Relaxed point defects in H3Al35P36 (P3m1)

Each is one defect in a periodic cell, named by the atoms that it adds and removes. Nearby atoms may have rearranged, and its site needn't be the most stable one. Unless it was free, the lattice is the bulk crystal's, which may come from another functional.

P in place of one H atom (Al35H2P37, charge -1, atomic moments summing to 0.4 μB), loosely relaxed in r2SCAN:
74
Lattice="-5.8088 -10.0612 0 -11.6177 0 0 0 0 -12.726" pbc="T T T"
H -16.197 -9.852 -12.521
P -5.768 -9.174 -12.085
P -11.634 -6.737 -10.377
P -7.762 -6.732 -10.359
P -3.897 -6.726 -10.365
P -9.699 -3.38 -10.382
P -5.827 -3.377 -10.373
P -1.959 -3.388 -10.379
P -7.778 -0.028 -10.398
P -3.891 -0.03 -10.384
P -0.034 -0.045 -10.001
Al -13.574 -7.853 -9.588
Al -9.696 -7.856 -9.578
Al -11.634 -4.495 -9.584
Al -7.765 -4.493 -9.577
Al -3.884 -4.495 -9.573
Al -5.836 -1.133 -9.591
Al -5.824 -7.822 -9.504
Al -9.657 -1.175 -9.527
Al -2.011 -1.182 -9.527
P -13.559 -7.839 -7.201
P -9.683 -7.845 -7.192
P -11.625 -4.497 -7.201
P -7.748 -4.486 -7.193
P -3.882 -4.481 -7.188
P -9.666 -1.146 -7.152
P -5.813 -1.133 -7.202
P -1.958 -1.147 -7.154
P -5.812 -7.802 -7.124
Al -15.483 -6.709 -6.372
Al -11.624 -6.731 -6.391
Al -7.762 -6.711 -6.368
Al -13.561 -3.385 -6.384
Al -9.691 -3.389 -6.391
Al -5.819 -3.367 -6.385
Al -7.737 -0.01 -6.388
Al -3.889 -0.018 -6.38
Al -0.006 -0.011 -6.394
P -15.491 -6.73 -4
P -11.629 -6.738 -4.004
P -7.769 -6.73 -3.996
P -13.564 -3.403 -4.019
P -9.702 -3.408 -4.029
P -5.826 -3.379 -4.001
P -11.628 -0.058 -4.009
P -7.742 -0.011 -4.024
P -3.89 -0.027 -4.012
Al -5.817 -7.877 -3.263
Al -13.562 -7.852 -3.197
Al -9.693 -7.859 -3.2
Al -11.629 -4.503 -3.201
Al -7.766 -4.491 -3.193
Al -3.881 -4.493 -3.199
Al -9.656 -1.169 -3.229
Al -1.962 -1.17 -3.204
Al -5.821 -1.139 -3.201
P -5.814 -7.556 -0.907
P -9.525 -1.24 -0.949
P -2.014 -1.224 -0.883
P -13.564 -7.862 -0.815
P -9.67 -7.869 -0.817
P -11.618 -4.507 -0.82
P -7.763 -4.466 -0.816
P -3.862 -4.462 -0.827
P -5.79 -1.134 -0.827
Al -9.687 -3.34 -0.058
Al -7.744 -0.079 -0.082
Al -3.85 -0.074 -0.059
H -0.869 -0.091 -0.06
Al -11.619 -6.746 -0.041
Al -7.791 -6.657 -0.025
Al -3.85 -6.663 -0.026
Al -5.814 -3.367 -0.038
Al -1.94 -3.36 -0.049

H in place of one Al atom (Al34H4P36, charge +2), loosely relaxed in r2SCAN:
74
Lattice="-5.8088 -10.0612 0 -11.6177 0 0 0 0 -12.726" pbc="T T T"
Al -13.499 -10.046 -12.699
Al -9.732 -10.045 -12.703
Al -11.618 -6.765 -12.704
Al -15.46 -6.681 -12.692
Al -7.79 -6.685 -12.694
Al -9.627 -3.392 -12.675
Al -5.804 -3.353 -12.719
Al -1.992 -3.391 -12.68
P -11.631 -6.716 -10.336
P -7.758 -6.71 -10.333
P -3.888 -6.717 -10.333
P -9.681 -3.355 -10.318
P -5.811 -3.355 -10.349
P -1.949 -3.365 -10.324
P -7.755 -0.003 -10.334
P -3.893 0.001 -10.337
P -0.022 -0.002 -10.268
Al -13.567 -7.827 -9.551
Al -9.692 -7.825 -9.555
Al -5.824 -7.839 -9.553
Al -11.623 -4.478 -9.55
Al -7.739 -4.478 -9.559
Al -3.887 -4.484 -9.553
Al -9.707 -1.103 -9.557
Al -5.82 -1.122 -9.555
Al -1.951 -1.117 -9.574
P -13.548 -7.81 -7.171
P -9.664 -7.81 -7.176
P -5.796 -7.81 -7.16
P -11.597 -4.455 -7.17
P -7.705 -4.466 -7.185
P -3.869 -4.467 -7.182
P -9.666 -1.082 -7.164
P -5.794 -1.11 -7.179
P -1.926 -1.093 -7.177
Al -13.525 -10.045 -6.396
Al -9.686 -10.039 -6.4
Al -5.803 -10.042 -6.385
Al -11.604 -6.697 -6.397
Al -7.739 -6.69 -6.395
Al -3.866 -6.693 -6.386
Al -9.637 -3.334 -6.431
Al -5.789 -3.333 -6.387
Al -1.939 -3.336 -6.408
P -1.996 -3.35 -4.062
P -9.546 -3.284 -4.077
P -9.698 -10.059 -4.021
P -5.832 -10.056 -3.983
P -11.639 -6.802 -4.047
P -7.761 -6.712 -4.013
P -3.895 -6.727 -4.007
P -5.789 -3.347 -4.002
P -7.728 -0.003 -4.013
Al -13.593 -7.798 -3.165
Al -9.689 -7.816 -3.19
Al -5.832 -7.82 -3.232
Al -7.736 -4.514 -3.167
Al -3.853 -4.526 -3.174
Al -9.717 -1.092 -3.207
Al -5.802 -1.119 -3.184
Al -1.952 -1.139 -3.241
H -11.61 -4.488 -2.073
P -2.094 -1.213 -0.858
P -13.562 -7.83 -0.796
P -9.675 -7.834 -0.81
P -5.813 -7.654 -0.849
P -7.724 -4.481 -0.803
P -3.882 -4.483 -0.809
P -9.529 -1.204 -0.838
P -5.804 -1.127 -0.81
P -11.613 -4.483 -0.648
H -5.796 -8.958 -0.316
H -10.647 -0.561 -0.264
H -0.963 -0.587 -0.313

H in place of one Al atom (Al34H4P36, charge +4), loosely relaxed in r2SCAN:
74
Lattice="-5.8088 -10.0612 0 -11.6177 0 0 0 0 -12.726" pbc="T T T"
P -13.526 -10.02 -10.441
P -9.704 -10.014 -10.433
P -15.447 -6.714 -10.433
P -11.629 -6.709 -10.414
P -7.797 -6.711 -10.437
P -13.525 -3.393 -10.434
P -9.704 -3.408 -10.441
P -5.808 -3.355 -10.412
Al -13.528 -7.812 -9.569
Al -9.719 -7.802 -9.575
Al -11.616 -4.51 -9.571
Al -7.737 -4.473 -9.617
Al -3.876 -4.467 -9.6
Al -5.803 -1.125 -9.604
Al -5.815 -7.343 -9.49
Al -9.238 -1.38 -9.504
Al -2.343 -1.35 -9.491
P -5.819 -10.051 -7.919
P -5.816 -7.886 -7.225
P -13.54 -7.813 -7.219
P -9.71 -7.801 -7.223
P -11.614 -4.492 -7.22
P -7.737 -4.461 -7.238
P -3.87 -4.462 -7.221
P -9.742 -1.083 -7.243
P -5.803 -1.113 -7.225
P -1.88 -1.077 -7.225
Al -13.532 -9.996 -6.384
Al -9.71 -9.985 -6.388
Al -15.425 -6.71 -6.384
Al -11.628 -6.704 -6.377
Al -7.824 -6.707 -6.388
Al -13.51 -3.406 -6.384
Al -9.725 -3.405 -6.384
Al -5.806 -3.346 -6.409
H -11.599 -0.01 -5.217
P -13.556 -10.056 -4.04
P -9.696 -10.048 -4.044
P -11.63 -6.709 -4.021
P -7.767 -6.703 -4.043
P -3.873 -6.706 -4.04
P -13.556 -3.366 -4.041
P -9.691 -3.364 -4.038
P -5.814 -3.354 -4.05
P -0.004 -0.004 -3.789
Al -5.818 -7.757 -3.264
Al -7.739 -4.466 -3.268
Al -3.883 -4.467 -3.267
Al -2.002 -1.152 -3.265
Al -5.811 -1.126 -3.27
Al -13.557 -7.824 -3.239
Al -9.696 -7.819 -3.24
Al -11.622 -4.48 -3.239
Al -9.625 -1.154 -3.247
P -13.544 -7.823 -0.862
P -9.685 -7.817 -0.863
P -5.808 -7.64 -0.888
P -11.611 -4.481 -0.863
P -7.72 -4.461 -0.889
P -3.877 -4.463 -0.886
P -9.512 -1.212 -0.874
P -2.086 -1.208 -0.889
P -5.791 -1.136 -0.89
H -5.794 -8.961 -0.402
H -0.938 -0.56 -0.41
H -10.64 -0.53 -0.378
Al -13.475 -10.044 -0.097
Al -9.735 -10.035 -0.091
Al -15.439 -6.664 -0.092
Al -11.619 -6.708 -0.073
Al -7.794 -6.661 -0.093
Al -13.56 -3.419 -0.092
Al -9.663 -3.425 -0.093
Al -5.799 -3.354 -0.073

H in place of one Al atom (Al34H4P36, charge -2), loosely relaxed in r2SCAN:
74
Lattice="-5.8088 -10.0612 0 -11.6177 0 0 0 0 -12.726" pbc="T T T"
Al -7.759 -6.711 -12.709
Al -13.539 -3.377 -12.72
H -13.543 -10.038 -11.574
P -5.824 -10.056 -10.448
P -11.613 -6.693 -10.375
P -3.879 -6.705 -10.355
P -5.802 -3.353 -10.369
P -9.67 -3.34 -10.373
P -3.879 -0.005 -10.355
P -7.729 -6.718 -10.329
P -1.93 -3.333 -10.334
P -7.764 0.001 -10.153
Al -5.792 -7.912 -9.563
Al -9.687 -7.826 -9.573
Al -11.596 -4.462 -9.579
Al -7.741 -4.463 -9.573
Al -3.869 -4.471 -9.567
Al -9.796 -1.096 -9.553
Al -1.871 -1.058 -9.565
Al -13.548 -7.77 -9.538
Al -5.778 -1.138 -9.523
P -13.533 -7.813 -7.153
P -9.67 -7.82 -7.176
P -5.786 -7.818 -7.157
P -11.604 -4.465 -7.182
P -7.723 -4.468 -7.18
P -3.856 -4.461 -7.172
P -9.672 -1.117 -7.151
P -1.932 -1.105 -7.158
P -5.799 -1.119 -7.142
Al -9.677 -10.055 -6.354
Al -15.473 -6.696 -6.36
Al -11.6 -6.696 -6.352
Al -7.73 -6.704 -6.377
Al -9.665 -3.356 -6.374
Al -13.54 -3.342 -6.371
Al -17.416 -10.058 -6.346
Al -13.55 -10.056 -6.336
Al -5.795 -3.355 -6.348
P -9.702 -10.055 -3.98
P -13.538 -10.045 -3.977
P -15.457 -6.697 -3.989
P -11.616 -6.702 -3.974
P -7.743 -6.71 -3.994
P -13.543 -3.35 -3.987
P -9.67 -3.37 -4.005
P -5.802 -3.349 -3.969
P -11.586 -0.013 -3.949
Al -9.68 -7.821 -3.169
Al -5.782 -7.811 -3.233
Al -11.6 -4.466 -3.166
Al -7.736 -4.476 -3.176
Al -3.861 -4.467 -3.168
Al -1.942 -1.098 -3.22
Al -13.539 -7.818 -3.077
Al -9.62 -1.149 -3.123
Al -5.821 -1.115 -3.087
P -5.754 -7.649 -0.855
P -13.516 -7.907 -0.757
P -9.685 -7.829 -0.789
P -7.707 -4.492 -0.796
P -3.858 -4.451 -0.792
P -11.571 -4.44 -0.788
H -11.079 -1.215 -0.841
P -2.168 -1.166 -0.837
P -9.664 -1.067 -0.798
P -6.014 -1.071 -0.768
H -5.625 -8.975 -0.387
H -1.125 -0.441 -0.234
Al -11.68 -6.703 -0.066
Al -9.62 -3.278 -0.067
Al -5.789 -3.265 -0.059
Al -15.337 -6.69 -0.037
Al -4.095 -0.028 -0.029

H in place of one Al atom (Al34H4P36, charge +1, atomic moments summing to 0.4 μB), loosely relaxed in r2SCAN:
74
Lattice="-5.8088 -10.0612 0 -11.6177 0 0 0 0 -12.726" pbc="T T T"
Al -13.503 -10.047 -12.689
Al -9.726 -10.046 -12.687
Al -11.614 -6.762 -12.697
Al -15.461 -6.683 -12.676
Al -7.778 -6.687 -12.679
Al -9.627 -3.381 -12.667
Al -5.808 -3.353 -12.709
Al -1.988 -3.378 -12.665
P -0.01 0.001 -10.472
P -11.622 -6.713 -10.331
P -7.733 -6.72 -10.323
P -3.895 -6.72 -10.321
P -5.814 -3.353 -10.341
P -9.683 -3.338 -10.311
P -1.943 -3.342 -10.309
P -7.761 -0.008 -10.328
P -3.872 -0.012 -10.326
Al -5.81 -7.925 -9.558
Al -13.565 -7.829 -9.558
Al -9.673 -7.832 -9.561
Al -7.743 -4.48 -9.556
Al -3.88 -4.48 -9.552
Al -9.77 -1.058 -9.572
Al -1.859 -1.064 -9.572
Al -11.618 -4.471 -9.546
Al -5.815 -1.117 -9.549
P -13.547 -7.821 -7.178
P -9.658 -7.827 -7.182
P -5.793 -7.816 -7.164
P -11.597 -4.469 -7.158
P -7.714 -4.474 -7.179
P -3.869 -4.469 -7.176
P -9.67 -1.092 -7.177
P -5.798 -1.117 -7.169
P -1.928 -1.099 -7.178
Al -13.54 -10.055 -6.397
Al -9.677 -10.059 -6.392
Al -5.804 -10.05 -6.388
Al -15.482 -6.702 -6.393
Al -11.598 -6.718 -6.424
Al -7.73 -6.707 -6.394
Al -9.645 -3.333 -6.443
Al -5.795 -3.347 -6.382
Al -1.93 -3.336 -6.445
P -11.629 -6.89 -4.06
P -9.536 -3.277 -4.076
P -2.103 -3.285 -4.085
P -13.541 -10.057 -4.008
P -9.71 -10.055 -4.006
P -5.829 -10.054 -3.977
P -7.76 -6.711 -4.007
P -3.886 -6.714 -4.007
P -5.809 -3.345 -3.99
Al -13.607 -7.817 -3.155
Al -9.66 -7.837 -3.171
Al -5.822 -7.812 -3.236
Al -7.736 -4.512 -3.164
Al -3.896 -4.521 -3.16
Al -9.706 -1.087 -3.214
Al -5.811 -1.115 -3.177
Al -1.962 -1.098 -3.234
H -11.621 -4.473 -2.076
P -5.809 -7.646 -0.86
P -9.525 -1.2 -0.851
P -2.092 -1.204 -0.862
P -13.561 -7.827 -0.789
P -9.67 -7.832 -0.799
P -7.73 -4.48 -0.796
P -3.88 -4.479 -0.794
P -5.804 -1.124 -0.801
P -11.617 -4.476 -0.647
H -5.798 -8.942 -0.301
H -10.636 -0.559 -0.255
H -0.974 -0.576 -0.29

H in place of one Al atom (Al34H4P36, charge +3, atomic moments summing to 0.4 μB), loosely relaxed in r2SCAN:
74
Lattice="-5.8088 -10.0612 0 -11.6177 0 0 0 0 -12.726" pbc="T T T"
P -13.531 -10.015 -10.438
P -9.703 -10.021 -10.426
P -15.438 -6.706 -10.436
P -11.615 -6.706 -10.411
P -7.786 -6.706 -10.426
P -13.53 -3.394 -10.431
P -9.703 -3.389 -10.43
P -5.812 -3.354 -10.407
Al -13.523 -7.807 -9.57
Al -9.704 -7.809 -9.569
Al -11.616 -4.5 -9.57
Al -7.743 -4.47 -9.605
Al -3.877 -4.467 -9.595
Al -5.808 -1.121 -9.598
Al -5.795 -7.371 -9.486
Al -9.283 -1.336 -9.49
Al -2.324 -1.346 -9.47
P -5.808 -10.05 -7.874
P -13.532 -7.809 -7.217
P -9.691 -7.823 -7.215
P -5.784 -7.818 -7.229
P -11.623 -4.483 -7.216
P -7.751 -4.467 -7.23
P -3.884 -4.471 -7.223
P -9.683 -1.094 -7.233
P -5.821 -1.12 -7.225
P -1.961 -1.14 -7.212
Al -13.533 -10.01 -6.402
Al -9.713 -10.033 -6.405
Al -15.437 -6.7 -6.403
Al -11.611 -6.704 -6.393
Al -7.79 -6.713 -6.406
Al -13.547 -3.398 -6.404
Al -9.718 -3.385 -6.404
Al -5.816 -3.353 -6.416
H -11.617 -0.002 -5.225
P -13.553 -10.054 -4.046
P -9.702 -10.052 -4.049
P -15.485 -6.707 -4.047
P -11.624 -6.709 -4.027
P -7.765 -6.704 -4.048
P -13.559 -3.374 -4.047
P -9.691 -3.368 -4.046
P -5.816 -3.355 -4.048
P -0.008 -0.002 -3.8
Al -5.814 -7.755 -3.27
Al -7.743 -4.469 -3.268
Al -3.882 -4.471 -3.268
Al -9.625 -1.154 -3.266
Al -2.006 -1.157 -3.275
Al -5.813 -1.125 -3.268
Al -13.553 -7.823 -3.245
Al -9.691 -7.824 -3.245
Al -11.623 -4.479 -3.244
P -13.539 -7.82 -0.866
P -9.68 -7.819 -0.864
P -5.805 -7.635 -0.89
P -11.611 -4.478 -0.864
P -7.724 -4.462 -0.885
P -3.88 -4.46 -0.886
P -9.51 -1.213 -0.888
P -2.09 -1.209 -0.894
P -5.795 -1.134 -0.886
H -5.785 -8.954 -0.4
H -0.945 -0.559 -0.413
H -10.64 -0.535 -0.391
Al -13.48 -10.04 -0.089
Al -9.736 -10.036 -0.077
Al -15.434 -6.661 -0.087
Al -11.613 -6.707 -0.068
Al -7.793 -6.662 -0.076
Al -13.561 -3.418 -0.082
Al -9.665 -3.42 -0.079
Al -5.804 -3.353 -0.064

H in place of one Al atom (Al34H4P36, charge -1, atomic moments summing to 0.5 μB), loosely relaxed in r2SCAN:
74
Lattice="-5.8088 -10.0612 0 -11.6177 0 0 0 0 -12.726" pbc="T T T"
Al -15.43 -6.675 -12.713
Al -7.756 -6.699 -12.694
Al -13.553 -3.389 -12.705
H -7.726 -0.017 -11.573
P -0.007 -0.001 -10.46
P -5.803 -3.35 -10.366
P -3.87 -0.01 -10.352
P -11.604 -6.704 -10.345
P -7.725 -6.717 -10.322
P -3.88 -6.708 -10.33
P -9.668 -3.342 -10.349
P -1.93 -3.338 -10.328
P -7.759 -0.006 -10.154
Al -5.798 -7.922 -9.559
Al -9.67 -7.838 -9.557
Al -11.599 -4.46 -9.566
Al -7.734 -4.465 -9.559
Al -3.871 -4.463 -9.557
Al -1.864 -1.063 -9.569
Al -13.548 -7.78 -9.527
Al -9.797 -1.093 -9.542
Al -5.768 -1.138 -9.517
P -9.663 -7.82 -7.17
P -5.789 -7.817 -7.16
P -11.602 -4.464 -7.176
P -7.721 -4.464 -7.172
P -3.858 -4.455 -7.169
P -1.928 -1.107 -7.164
P -13.533 -7.813 -7.149
P -9.674 -1.116 -7.148
P -5.792 -1.117 -7.141
Al -17.42 -10.055 -6.356
Al -13.548 -10.06 -6.357
Al -9.669 -10.055 -6.359
Al -15.478 -6.692 -6.377
Al -11.594 -6.696 -6.364
Al -7.728 -6.699 -6.376
Al -9.663 -3.354 -6.374
Al -13.54 -3.341 -6.373
Al -5.796 -3.35 -6.346
P -9.694 -10.054 -3.985
P -15.473 -6.686 -4.002
P -11.602 -6.696 -3.982
P -7.746 -6.699 -3.993
P -9.672 -3.37 -4.001
P -13.546 -3.346 -3.987
P -5.803 -3.342 -3.966
P -11.596 -0.005 -3.96
P -7.724 -0.006 -3.994
Al -13.544 -7.829 -3.202
Al -9.67 -7.825 -3.178
Al -5.792 -7.81 -3.246
Al -11.607 -4.461 -3.177
Al -7.736 -4.468 -3.175
Al -3.863 -4.459 -3.175
Al -9.635 -1.137 -3.169
Al -1.941 -1.098 -3.218
Al -5.804 -1.111 -3.096
P -5.778 -7.665 -0.864
P -9.65 -7.852 -0.795
P -13.523 -7.753 -0.847
P -11.594 -4.468 -0.791
P -7.71 -4.484 -0.794
P -3.871 -4.453 -0.795
H -11.092 -1.167 -0.829
P -2.161 -1.184 -0.834
P -9.671 -1.108 -0.829
P -6.005 -1.046 -0.778
H -5.666 -8.981 -0.365
H -1.129 -0.464 -0.202
Al -11.579 -6.73 -0.003
Al -9.62 -3.32 -0.017
Al -5.806 -3.252 -0.045
Al -4.072 -0.04 -0.016

H in place of one P atom (Al35H4P35, charge +2), relaxed in r2SCAN:
74
Lattice="-5.8088 -10.0612 0 -11.6177 0 0 0 0 -12.726" pbc="T T T"
Al -7.62 -6.625 -12.68
Al -4 -6.624 -12.677
H -5.809 -9.903 -11.546
P -13.555 -10.053 -10.367
P -9.687 -10.051 -10.367
P -11.625 -6.711 -10.381
P -13.551 -3.361 -10.363
P -9.695 -3.365 -10.362
P -5.816 -3.336 -10.374
P -7.724 -6.704 -10.326
P -3.905 -6.702 -10.324
P -5.813 -10.037 -10.138
Al -13.551 -7.822 -9.577
Al -9.692 -7.82 -9.578
Al -11.623 -4.486 -9.556
Al -7.741 -4.447 -9.571
Al -3.885 -4.444 -9.573
Al -5.81 -1.109 -9.573
Al -9.63 -1.148 -9.545
Al -1.991 -1.144 -9.542
Al -5.813 -7.771 -9.435
P -13.54 -7.823 -7.202
P -9.687 -7.816 -7.203
P -11.613 -4.484 -7.18
P -7.731 -4.45 -7.198
P -3.876 -4.45 -7.201
P -9.654 -1.129 -7.173
P -5.801 -1.108 -7.201
P -1.947 -1.128 -7.171
P -5.804 -7.823 -7.036
Al -13.534 -10.051 -6.405
Al -9.69 -10.047 -6.409
Al -15.43 -6.665 -6.408
Al -11.618 -6.713 -6.375
Al -7.801 -6.663 -6.407
Al -13.551 -3.37 -6.399
Al -9.679 -3.37 -6.4
Al -5.805 -3.334 -6.399
Al -11.611 -0.073 -6.392
P -13.545 -10.054 -4.03
P -9.697 -10.048 -4.033
Al -5.816 -7.83 -4.021
P -15.445 -6.675 -4.016
P -11.627 -6.727 -3.981
P -7.807 -6.669 -4.013
P -13.563 -3.383 -4.018
P -9.686 -3.386 -4.022
P -5.817 -3.334 -4.018
P -11.617 -0.08 -3.985
Al -9.625 -1.156 -3.272
Al -1.994 -1.149 -3.275
Al -13.556 -7.849 -3.188
Al -9.691 -7.845 -3.186
Al -11.623 -4.486 -3.213
Al -7.729 -4.44 -3.209
Al -3.899 -4.441 -3.215
Al -5.808 -1.102 -3.227
P -9.504 -1.228 -0.891
P -2.092 -1.211 -0.891
P -13.674 -7.79 -0.805
P -9.564 -7.789 -0.803
P -11.613 -4.487 -0.834
P -7.699 -4.451 -0.826
P -3.912 -4.449 -0.831
P -5.801 -1.057 -0.846
H -10.647 -0.532 -0.463
H -0.945 -0.511 -0.461
H -5.811 -7.109 -0.294
Al -13.519 -10.019 -0.007
Al -9.708 -10.014 -0.005
Al -11.621 -6.71 -0.026
Al -13.55 -3.422 0.001
Al -9.675 -3.428 0.001
Al -5.808 -3.277 -0.017

H in place of one P atom (Al35H4P35, charge -2), loosely relaxed in r2SCAN:
74
Lattice="-5.8088 -10.0612 0 -11.6177 0 0 0 0 -12.726" pbc="T T T"
Al -9.65 -10.003 -12.703
Al -13.535 -3.444 -12.692
Al -4.293 -6.742 -12.601
P -0.023 -0.001 -10.415
P -11.619 -6.743 -10.34
P -7.705 -6.741 -10.339
P -13.557 -3.37 -10.309
P -9.68 -3.371 -10.334
P -5.804 -3.357 -10.346
P -7.771 -0.021 -10.33
P -3.863 -0.028 -10.318
P -3.895 -6.737 -10.245
Al -9.655 -7.835 -9.577
Al -11.608 -4.502 -9.554
Al -7.741 -4.504 -9.575
Al -9.771 -1.096 -9.574
Al -5.822 -7.928 -9.493
Al -13.561 -7.849 -9.53
Al -3.881 -4.497 -9.524
Al -5.826 -1.122 -9.547
Al -1.859 -1.094 -9.544
P -9.702 -7.848 -7.181
P -11.615 -4.506 -7.151
P -7.744 -4.474 -7.183
P -9.683 -1.144 -7.164
P -5.818 -1.126 -7.151
P -5.83 -7.857 -7.105
P -13.575 -7.842 -7.126
P -3.889 -4.501 -7.129
P -1.954 -1.161 -7.142
Al -7.779 -6.71 -6.406
Al -13.564 -3.395 -6.352
Al -9.682 -3.371 -6.358
Al -5.82 -3.363 -6.352
Al -11.63 -0.049 -6.355
Al -3.877 -0.015 -6.361
Al -11.63 -6.744 -6.332
Al -3.91 -6.74 -6.308
Al -7.766 -0.022 -6.341
P -7.849 -6.681 -4.059
P -13.588 -3.435 -3.971
P -9.705 -3.39 -3.976
P -5.826 -3.355 -3.967
P -11.635 -0.086 -3.977
P -7.771 -0.015 -3.961
P -3.888 -0.012 -3.979
P -11.671 -6.763 -3.936
P -3.969 -6.761 -3.908
Al -5.989 -7.89 -3.271
Al -11.627 -4.517 -3.156
Al -7.756 -4.481 -3.16
Al -1.963 -1.183 -3.227
Al -5.824 -1.113 -3.161
Al -13.625 -7.854 -3.091
Al -9.692 -7.842 -3.125
Al -3.918 -4.514 -3.133
Al -9.666 -1.173 -3.104
H -6.391 -7.805 -1.717
P -9.467 -7.779 -0.754
P -11.576 -4.51 -0.78
P -7.676 -4.497 -0.792
P -3.877 -4.502 -0.76
P -9.644 -1.175 -0.789
P -2.026 -1.224 -0.841
P -5.773 -1.05 -0.784
P -13.672 -7.778 -0.72
H -16.307 -9.34 -0.536
H -4.99 -8.546 -0.411
H -0.842 -0.575 -0.411
Al -11.576 -6.762 -0.01
Al -7.14 -6.729 -0.026
Al -9.621 -3.366 -0.008
Al -5.787 -3.304 -0.023
Al -7.781 -0.01 -0.019

H in place of one P atom (Al35H4P35, charge -4), loosely relaxed in r2SCAN:
74
Lattice="-5.8088 -10.0612 0 -11.6177 0 0 0 0 -12.726" pbc="T T T"
Al -9.725 -10.009 -12.713
H -5.442 -8.621 -12.695
Al -13.549 -3.419 -12.716
P -3.935 -6.766 -10.458
P -7.727 -6.771 -10.37
P -5.807 -3.383 -10.367
P -11.637 -0.037 -10.379
P -7.777 -0.028 -10.355
P -11.633 -6.743 -10.349
P -13.555 -3.367 -10.323
P -9.662 -3.385 -10.345
P -3.871 -0.029 -10.311
Al -13.616 -7.826 -9.606
Al -9.656 -7.826 -9.556
Al -7.737 -4.554 -9.58
Al -3.875 -4.564 -9.613
Al -11.602 -4.501 -9.577
Al -9.761 -1.112 -9.563
Al -5.83 -1.138 -9.572
Al -5.81 -7.919 -9.544
Al -1.864 -1.097 -9.523
P -13.519 -7.846 -7.202
P -11.586 -4.485 -7.17
P -7.711 -4.495 -7.17
P -3.843 -4.469 -7.211
P -5.787 -1.125 -7.17
P -9.638 -7.83 -7.146
P -5.757 -7.824 -7.144
P -9.66 -1.133 -7.144
P -1.91 -1.114 -7.119
Al -15.433 -6.697 -6.367
Al -11.595 -6.732 -6.355
Al -13.533 -3.361 -6.371
Al -9.644 -3.368 -6.351
Al -5.781 -3.368 -6.373
Al -7.732 -0.009 -6.356
Al -17.389 -10.041 -6.281
Al -7.68 -6.726 -6.3
Al -3.855 -0.004 -6.342
P -9.662 -10.054 -3.961
P -15.453 -6.688 -4.041
P -11.58 -6.735 -3.966
P -9.654 -3.375 -3.974
P -5.78 -3.353 -3.99
P -13.515 -3.346 -3.992
P -7.731 0 -3.98
P -17.369 -9.977 -3.893
P -7.648 -6.737 -3.928
Al -13.572 -7.806 -3.165
Al -11.592 -4.493 -3.17
Al -7.71 -4.507 -3.158
Al -3.828 -4.492 -3.19
Al -5.797 -1.115 -3.168
Al -1.865 -1.088 -3.217
Al -9.611 -7.809 -3.106
Al -9.66 -1.139 -3.104
Al -5.712 -7.743 -2.681
H -6.958 -8.116 -1.41
P -13.725 -7.809 -0.796
P -7.678 -4.598 -0.794
P -11.595 -4.513 -0.785
P -3.849 -4.494 -0.818
P -9.692 -1.195 -0.785
P -2.051 -1.193 -0.826
P -5.821 -1.109 -0.787
P -9.661 -7.785 -0.734
H -16.599 -9.151 -0.451
Al -4.468 -6.848 -0.341
H -0.895 -0.541 -0.329
Al -7.202 -6.933 -0.117
Al -5.793 -3.384 -0.055
Al -7.832 -0.023 -0.056
Al -11.694 -6.785 -0.032
Al -9.596 -3.398 -0.044

H in place of one P atom (Al35H4P35, charge +1, atomic moments summing to 0.3 μB), relaxed in r2SCAN:
74
Lattice="-5.8088 -10.0612 0 -11.6177 0 0 0 0 -12.726" pbc="T T T"
Al -7.669 -6.589 -12.64
H -5.817 -9.961 -11.584
P -9.691 -10.046 -10.365
P -11.639 -6.71 -10.389
P -3.926 -6.724 -10.428
P -9.703 -3.357 -10.36
P -1.957 -3.369 -10.376
P -5.832 -3.339 -10.386
P -7.754 0 -10.384
P -7.779 -6.691 -10.3
P -5.831 -10.042 -10.174
Al -13.58 -7.82 -9.61
Al -11.636 -4.483 -9.57
Al -3.905 -4.481 -9.607
Al -5.813 -1.111 -9.58
Al -9.716 -7.818 -9.543
Al -5.83 -7.762 -9.493
Al -7.753 -4.448 -9.548
Al -9.649 -1.136 -9.547
Al -1.997 -1.149 -9.54
P -13.54 -7.818 -7.228
P -9.664 -7.809 -7.17
P -11.608 -4.478 -7.195
P -7.731 -4.467 -7.176
P -3.873 -4.465 -7.228
P -9.666 -1.117 -7.175
P -5.796 -1.109 -7.206
P -1.927 -1.118 -7.168
P -5.79 -7.817 -7.136
Al -13.535 -10.046 -6.419
Al -9.68 -10.048 -6.403
Al -15.456 -6.689 -6.421
Al -11.613 -6.711 -6.389
Al -7.727 -6.697 -6.358
Al -13.552 -3.369 -6.417
Al -9.674 -3.363 -6.402
Al -5.8 -3.341 -6.408
Al -11.604 -0.002 -6.368
P -15.421 -6.679 -4.054
P -13.531 -10.05 -4.042
P -9.675 -10.045 -4.026
P -11.583 -6.723 -3.998
P -7.678 -6.721 -3.961
P -13.547 -3.367 -4.038
P -9.67 -3.388 -4.026
P -5.807 -3.341 -4.025
P -11.594 -0.008 -3.97
Al -9.635 -1.147 -3.298
Al -1.943 -1.131 -3.288
Al -13.529 -7.826 -3.22
Al -9.629 -7.82 -3.2
Al -5.683 -7.814 -3.237
Al -11.614 -4.483 -3.231
Al -7.724 -4.475 -3.221
Al -3.873 -4.458 -3.248
Al -5.793 -1.104 -3.239
P -3.946 -4.487 -0.863
P -9.517 -1.207 -0.912
P -2.1 -1.234 -0.901
P -5.789 -1.064 -0.851
P -13.65 -7.799 -0.836
P -9.569 -7.787 -0.807
P -11.627 -4.482 -0.843
P -7.739 -4.428 -0.832
H -10.628 -0.444 -0.518
H -0.941 -0.576 -0.441
H -5.976 -7.048 -0.156
Al -4.087 -6.709 -0.093
Al -13.513 -10.022 -0.032
Al -9.7 -10.011 -0.009
Al -11.623 -6.714 -0.041
Al -13.591 -3.454 -0.019
Al -9.701 -3.398 -0.003
Al -5.826 -3.292 -0.035
